Relaxed point defects in Li3Sb2P3O12 (P21/c)

Each is one defect in a periodic cell, named by the atoms that it adds and removes. Nearby atoms may have rearranged, and its site needn't be the most stable one. Unless it was free, the lattice is the bulk crystal's, which may come from another functional.

Mg in place of one Li atom (Li11MgO48P12Sb8, charge +1), loosely relaxed in r2SCAN:
80
Lattice="8.7695 0 0.2284 0 8.9586 0 0.6742 0 13.3123" pbc="T T T"
O 3.72 7.567 0.184
P 4.926 6.621 0.307
O 7.642 2.484 0.891
O 6.131 7.356 0.865
Sb 6.569 0.687 1.001
O 1.412 8.746 1.015
O 4.552 5.447 1.235
O 3.495 2.846 1.301
Sb 2.432 4.699 1.421
O 0.873 3.231 2.027
P 8.093 3.151 2.244
Li 7.246 6.505 2.296
Li 2.161 1.825 2.442
O 7.454 4.515 2.387
P 1.166 8.031 2.36
O 1.928 6.753 2.553
O 8.431 7.906 2.818
Li 5.584 4.864 2.854
O 7.68 2.147 3.341
O 1.588 0.175 3.425
O 2.946 4.576 3.404
O 5.881 6.668 3.678
Mg 8.088 0.401 4.139
O 5.073 3.508 4.146
O 2.914 2.195 4.246
Li 2.639 6.32 4.321
P 3.589 3.551 4.405
O 6.197 0.054 4.649
O 3.914 7.889 4.631
Li 6.214 2.151 4.683
P 5.458 7.667 4.733
Sb 2.402 0.269 5.36
O 1.283 7.362 5.466
O 8.935 0.99 5.826
O 3.324 4.245 5.767
Sb 6.837 5.185 5.963
O 7.341 2.88 6.135
O 5.767 7.001 6.123
O 0.976 3.116 6.618
P 8.538 2.176 6.743
O 8.459 5.875 6.943
P 0.899 6.817 6.883
O 3.671 1.96 7.351
O 2.093 6.075 7.446
Sb 2.637 3.775 7.612
O 6.091 4.726 7.753
O 0.496 7.978 7.803
O 8.177 1.641 8.149
Sb 7.099 8.696 8.251
P 4.011 1.291 8.757
O 3.361 8.881 8.828
O 5.563 1.172 8.856
Li 3.193 6.873 8.92
P 5.845 5.405 9.135
Li 6.806 2.618 9.287
O 6.55 6.738 9.291
O 4.363 5.457 9.387
Li 1.522 8.552 9.41
O 3.537 2.309 9.785
O 6.488 4.358 10.116
O 7.664 8.827 10.206
O 1.827 6.795 10.285
O 1.02 0.963 10.701
Li 3.843 4.081 10.67
O 7.602 2.246 11.038
Li 7.316 7.111 11.073
P 8.309 0.916 11.187
Li 2.168 2.402 11.159
O 1.997 4.41 11.23
P 1.357 5.78 11.321
O 8.573 5.679 11.484
Sb 7.045 4.236 12.083
O 5.955 6.092 12.2
O 4.881 3.504 12.268
Sb 2.772 8.234 12.476
O 8.068 0.225 12.567
O 3.254 1.625 12.632
O 1.725 6.453 12.719
P 4.477 2.328 13.166
O 5.668 1.347 13.27

Mg in place of one Li atom (Li11MgO48P12Sb8, charge -1), loosely relaxed in r2SCAN:
80
Lattice="8.7695 0 0.2284 0 8.9586 0 0.6742 0 13.3123" pbc="T T T"
O 3.724 7.574 0.126
P 4.913 6.631 0.327
O 7.599 2.429 0.902
O 6.064 7.355 1.003
O 1.438 8.817 0.979
Sb 6.532 0.628 1.075
O 3.395 2.798 1.229
O 4.479 5.432 1.181
Sb 2.356 4.673 1.255
O 0.778 3.276 2.001
Li 1.992 1.745 2.292
P 8.004 3.133 2.256
P 1.068 8.038 2.277
O 7.304 4.47 2.362
O 1.765 6.72 2.44
Li 7.14 6.457 2.473
O 8.311 7.958 2.641
Li 5.425 4.835 2.904
O 2.962 4.589 3.126
O 7.616 2.121 3.347
O 1.425 0.126 3.394
O 5.712 6.557 3.752
O 2.71 2.185 4
O 4.889 3.402 4.145
Mg 7.992 0.342 4.158
P 3.375 3.524 4.2
Li 2.486 6.256 4.31
O 3.783 7.943 4.509
O 6.119 8.902 4.635
Li 6.015 1.998 4.753
P 5.288 7.603 4.775
Sb 2.258 0.283 5.373
O 2.866 4.306 5.409
O 1.299 7.429 5.457
O 8.832 0.919 5.818
O 7.078 2.636 6.196
Sb 6.095 4.85 6.158
O 5.428 7.01 6.196
O 0.813 3.138 6.517
P 8.458 2.187 6.709
P 0.959 6.839 6.917
O 8.54 5.978 7.001
O 3.975 1.952 7.277
Sb 3.334 4.089 7.396
O 2.3 6.278 7.405
O 0.642 8.088 7.83
O 6.592 4.642 8.111
O 8.212 1.6 8.164
Sb 7.285 8.705 8.254
P 4.18 1.362 8.716
O 3.455 0.028 8.867
Li 3.356 6.978 8.875
O 5.708 1.167 8.951
Li 6.942 2.69 9.27
P 6.074 5.414 9.328
O 4.559 5.518 9.376
Li 1.634 8.655 9.376
O 6.738 6.746 9.521
O 3.7 2.426 9.709
O 1.94 6.802 10.292
O 7.804 8.867 10.258
O 6.504 4.338 10.387
Li 4.018 4.097 10.632
O 1.116 0.948 10.878
Li 2.273 2.457 10.983
O 7.726 2.27 11.174
Li 7.474 7.163 11.194
P 8.386 0.912 11.289
O 2.173 4.455 11.315
P 1.461 5.793 11.327
O 8.689 5.619 11.474
Sb 7.151 4.236 12.246
O 4.998 3.487 12.314
O 6.086 6.135 12.265
Sb 2.783 8.298 12.407
O 3.303 1.645 12.485
O 8.066 0.164 12.637
O 1.728 6.526 12.719
P 4.5 2.297 13.13
O 5.635 1.268 13.298

Mg in place of one Li atom (Li11MgO48P12Sb8, atomic moments summing to 0.5 μB), loosely relaxed in r2SCAN:
80
Lattice="8.7695 0 0.2284 0 8.9586 0 0.6742 0 13.3123" pbc="T T T"
P 4.923 6.612 0.338
O 3.687 7.488 0.296
O 7.598 2.518 0.918
O 6.146 7.356 0.861
Sb 6.525 0.699 1.01
O 3.476 2.833 1.235
O 4.635 5.387 1.244
O 1.71 8.944 1.238
Sb 2.468 4.712 1.431
O 0.884 3.227 1.98
Li 2.138 1.701 2.262
P 8.108 3.165 2.256
Li 7.301 6.559 2.283
O 7.492 4.541 2.423
P 1.218 8.114 2.387
O 1.852 6.764 2.615
O 8.448 8.038 2.698
Li 5.625 4.882 2.877
O 7.715 2.179 3.376
O 2.967 4.567 3.406
O 1.498 0.154 3.619
O 5.91 6.701 3.68
Mg 8.139 0.428 4.154
O 2.937 2.175 4.25
O 5.084 3.515 4.179
Li 2.625 6.33 4.318
P 3.592 3.539 4.409
O 3.938 7.931 4.638
O 6.238 0.075 4.674
Li 6.248 2.163 4.697
P 5.482 7.694 4.74
Sb 2.408 0.276 5.426
O 1.322 7.33 5.533
O 3.29 4.247 5.759
O 8.903 0.996 5.901
Sb 6.829 5.179 5.955
O 5.77 7.021 6.132
O 7.353 2.923 6.182
O 0.977 3.098 6.723
P 8.524 2.182 6.811
O 8.453 5.843 6.944
P 0.889 6.788 6.926
O 3.744 1.983 7.312
O 2.06 6.04 7.528
Sb 2.672 3.785 7.635
O 6.047 4.755 7.752
O 0.451 7.949 7.831
O 8.122 1.644 8.201
Sb 7.075 8.679 8.275
P 3.998 1.269 8.71
O 3.308 8.877 8.713
O 5.537 1.128 8.886
Li 3.178 6.887 8.979
P 5.836 5.41 9.152
Li 6.763 2.595 9.338
O 6.553 6.738 9.299
O 4.358 5.469 9.425
Li 1.482 8.558 9.384
O 3.494 2.281 9.727
O 6.498 4.365 10.112
O 1.725 6.821 10.24
O 7.597 8.822 10.234
O 0.966 0.979 10.608
Li 3.802 4.052 10.641
O 1.896 4.331 10.909
O 7.562 2.249 11.053
Li 2.126 2.365 11.085
Li 7.312 7.117 11.124
P 8.278 0.924 11.181
P 1.359 5.714 11.232
O 8.566 5.686 11.549
Sb 7.022 4.255 12.108
O 4.871 3.532 12.221
O 5.954 6.1 12.215
Sb 2.848 8.164 12.266
O 3.251 1.66 12.516
O 8.073 0.262 12.58
O 1.96 6.194 12.592
P 4.458 2.332 13.095
O 5.66 1.362 13.207
